Relaxed structures: P6/mmm TaB2(0001) on P63/mmc Ti2GaC(0001)

1 cell of TaB2(0001) on 1 of Ti2GaC(0001), with [2-1-10] along [11-20]; the film is strained by −0.6% and −0.6% in the plane and +0.6% along its normal. The learned potential PET-MAD placed the film on the substrate, for up to three pairs of terminations. DFT then relaxed up to 6 Å on each side of the interface, with the rest of the substrate held and the rest of the film rigid, and the same atoms of each slab alone.

The strained slab of P6/mmm TaB2(0001) alone (8 B and 4 Ta atoms), relaxed in r2SCAN+rVV10:
12
Lattice="3.0644 0 0 -1.5322 2.6538 0 0 0 25.6" pbc="T T F"
B 0.003 0.001 7.053
B 0.001 1.771 7.053
Ta 1.534 0.886 8.718
B 0.005 0 10.334
B -0.001 1.772 10.334
Ta 1.534 0.886 11.99
B 0.002 0.002 13.655
B 0.002 1.771 13.655
Ta 1.535 0.885 15.324
B 0 0 16.986
B 0 1.772 16.986
Ta 1.532 0.886 18.541
